Relaxed structures: P-3m1 ZrTe2(0001) on I4/mmm BaO2(110)

8 cells of ZrTe2(0001) on 6 of BaO2(110), with [1-100] along [001]; the film is strained by +0.8% and −1.4% in the plane and +0.2% along its normal. The learned potential PET-MAD placed the film on the substrate, for up to three pairs of terminations. DFT then relaxed up to 6 Å on each side of the interface, with the rest of the substrate held and the rest of the film rigid, and the same atoms of each slab alone.

The interface (42 Ba, 84 O, 32 Te and 16 Zr atoms), relaxed in r2SCAN+rVV10:
174
Lattice="-5.3543 4.2127 0 -9.9437 -12.6382 0 0 0 43.2" pbc="T T F"
O -12.035 -10.99 6.764
O -8.866 -10.077 6.766
Ba -10.963 -8.429 6.757
O -13.055 -6.778 6.764
O -8.721 -6.778 6.764
O -9.886 -5.864 6.766
O -5.551 -5.864 6.766
Ba -11.983 -4.216 6.757
Ba -7.648 -4.216 6.757
O -9.741 -2.565 6.764
O -5.406 -2.565 6.764
O -6.571 -1.651 6.766
O -2.237 -1.651 6.766
Ba -8.668 -0.003 6.757
Ba -4.334 -0.004 6.757
O -6.426 1.648 6.764
O -3.257 2.562 6.766
Ba -5.354 4.209 6.757
O -10.38 -8.884 9.368
O -11.547 -7.967 9.373
O -7.212 -7.967 9.373
Ba -13.641 -6.323 9.401
Ba -9.307 -6.323 9.401
O -11.399 -4.671 9.368
O -7.065 -4.671 9.368
O -8.232 -3.755 9.373
O -3.898 -3.755 9.373
Ba -10.327 -2.11 9.401
Ba -5.992 -2.11 9.401
O -8.085 -0.458 9.368
O -3.75 -0.458 9.368
O -4.918 0.458 9.373
O -0.583 0.458 9.373
Ba -7.012 2.102 9.401
Ba -2.678 2.102 9.401
O -4.77 3.755 9.368
O -8.872 -10.071 12.085
Ba -10.964 -8.425 12.085
Ba -6.629 -8.425 12.085
O -13.055 -6.78 12.085
O -8.721 -6.78 12.085
O -9.892 -5.859 12.085
O -5.557 -5.859 12.085
Ba -7.649 -4.213 12.085
Ba -3.315 -4.213 12.085
O -9.741 -2.567 12.085
O -5.406 -2.567 12.085
O -6.577 -1.646 12.085
O -2.243 -1.646 12.085
Ba -4.334 0 12.085
Ba 0 0 12.085
O -6.426 1.646 12.085
O -2.092 1.646 12.085
O -3.263 2.567 12.085
Ba -8.286 -10.532 14.765
O -10.378 -8.886 14.765
O -11.549 -7.965 14.765
O -7.215 -7.965 14.765
Ba -9.306 -6.319 14.765
Ba -4.972 -6.319 14.765
O -11.398 -4.673 14.765
O -7.064 -4.673 14.765
O -8.235 -3.752 14.765
O -3.9 -3.752 14.765
Ba -5.992 -2.106 14.765
Ba -1.657 -2.106 14.765
O -8.083 -0.461 14.765
O -3.749 -0.461 14.765
O -4.92 0.461 14.765
O -0.586 0.461 14.765
Ba -2.677 2.106 14.765
O -4.769 3.752 14.765
O -8.872 -10.071 17.445
Ba -10.964 -8.425 17.445
Ba -6.629 -8.425 17.445
O -13.055 -6.78 17.445
O -8.721 -6.78 17.445
O -9.892 -5.859 17.445
O -5.557 -5.859 17.445
Ba -7.649 -4.213 17.445
Ba -3.315 -4.213 17.445
O -9.741 -2.567 17.445
O -5.406 -2.567 17.445
O -6.577 -1.646 17.445
O -2.243 -1.646 17.445
Ba -4.334 0 17.445
Ba 0 0 17.445
O -6.426 1.646 17.445
O -2.092 1.646 17.445
O -3.263 2.567 17.445
Ba -12.624 -10.526 20.129
Ba -8.288 -10.528 20.129
Ba -9.301 -6.319 20.129
O -11.4 -4.674 20.15
O -7.057 -4.675 20.148
Ba -10.319 -2.108 20.127
Ba -5.987 -2.108 20.129
Ba -1.657 -2.103 20.129
O -8.077 -0.455 20.149
O -10.529 -12.175 20.158
O -14.723 -8.873 20.159
O -10.388 -8.88 20.155
O -11.542 -7.961 20.158
O -7.198 -7.967 20.161
O -8.216 -3.762 20.167
O -3.888 -3.763 20.163
O -3.751 -0.448 20.154
O -4.917 0.456 20.158
O -13.205 -10.067 22.715
O -8.848 -10.053 22.727
O -13.082 -6.778 22.748
O -8.731 -6.794 22.715
O -9.726 -2.573 22.696
O -5.385 -2.548 22.71
O -2.245 -1.667 22.733
O -6.422 1.681 22.742
Ba -9.973 -12.609 22.841
O -12.055 -10.965 22.761
Ba -10.977 -8.408 22.836
O -9.848 -5.854 22.756
O -5.516 -5.879 22.773
Ba -11.957 -4.223 22.834
Ba -7.603 -4.242 22.841
O -6.558 -1.678 22.761
Ba -8.641 -0.019 22.837
Ba -4.342 0.011 22.835
Te -9.99 -9.964 26.105
Te -13.891 -9.437 26.11
Te -7.537 -6.756 26.093
Te -11.441 -6.254 26.095
Te -5.062 -3.611 26.096
Te -8.983 -3.069 26.097
Te -2.521 -0.469 26.099
Te -6.473 0.07 26.093
Zr -12.119 -10.835 27.904
Zr -9.644 -7.672 27.877
Zr -13.558 -7.15 27.893
Zr -7.164 -4.502 27.886
Zr -11.083 -3.978 27.88
Zr -4.666 -1.346 27.874
Zr -8.594 -0.817 27.881
Zr -6.094 2.337 27.889
Te -7.847 -9.079 29.644
Te -5.365 -5.916 29.645
Te -9.288 -5.394 29.643
Te -2.874 -2.759 29.642
Te -6.793 -2.227 29.642
Te -10.323 -12.248 29.66
Te -11.758 -8.554 29.653
Te -4.307 0.917 29.652
Te -9.965 -9.973 32.848
Te -13.885 -9.447 32.848
Te -7.479 -6.814 32.848
Te -11.399 -6.287 32.848
Te -4.993 -3.654 32.848
Te -8.913 -3.127 32.848
Te -2.507 -0.495 32.848
Te -6.427 0.032 32.848
Zr -12.09 -10.863 34.617
Zr -9.604 -7.703 34.617
Zr -13.524 -7.177 34.617
Zr -7.118 -4.544 34.617
Zr -11.038 -4.017 34.617
Zr -4.632 -1.384 34.617
Zr -8.552 -0.858 34.617
Zr -6.066 2.302 34.617
Te -10.291 -12.27 36.39
Te -7.805 -9.11 36.39
Te -11.725 -8.584 36.39
Te -5.319 -5.951 36.39
Te -9.239 -5.424 36.39
Te -2.833 -2.791 36.39
Te -6.753 -2.265 36.39
Te -4.267 0.895 36.39

The strained slab of P-3m1 ZrTe2(0001) alone (32 Te and 16 Zr atoms), relaxed in r2SCAN+rVV10:
48
Lattice="-5.3543 4.2127 0 -9.9437 -12.6382 0 0 0 24" pbc="T T F"
Te -9.995 -9.947 6.829
Te -13.914 -9.419 6.829
Te -7.508 -6.788 6.828
Te -11.428 -6.262 6.829
Te -5.022 -3.628 6.829
Te -8.942 -3.101 6.828
Te -2.537 -0.469 6.829
Te -6.456 0.058 6.828
Zr -12.121 -10.838 8.603
Zr -9.635 -7.679 8.604
Zr -13.56 -7.156 8.604
Zr -7.148 -4.52 8.603
Zr -11.072 -3.998 8.603
Zr -4.662 -1.361 8.603
Zr -8.586 -0.839 8.602
Zr -6.1 2.321 8.603
Te -10.324 -12.241 10.372
Te -7.838 -9.081 10.371
Te -11.759 -8.554 10.371
Te -5.353 -5.922 10.371
Te -9.273 -5.394 10.371
Te -2.866 -2.763 10.371
Te -6.786 -2.235 10.371
Te -4.302 0.924 10.371
Te -9.955 -9.971 13.63
Te -13.875 -9.445 13.63
Te -7.469 -6.812 13.63
Te -11.389 -6.285 13.63
Te -4.983 -3.652 13.63
Te -8.903 -3.126 13.63
Te -2.497 -0.493 13.63
Te -6.417 0.034 13.63
Zr -12.08 -10.861 15.4
Zr -9.594 -7.701 15.4
Zr -13.514 -7.175 15.4
Zr -7.108 -4.542 15.4
Zr -11.028 -4.015 15.4
Zr -4.622 -1.382 15.4
Zr -8.542 -0.856 15.4
Zr -6.056 2.304 15.4
Te -10.281 -12.268 17.172
Te -7.795 -9.108 17.172
Te -11.715 -8.582 17.172
Te -5.309 -5.949 17.172
Te -9.229 -5.422 17.172
Te -2.823 -2.789 17.172
Te -6.743 -2.263 17.172
Te -4.257 0.897 17.172
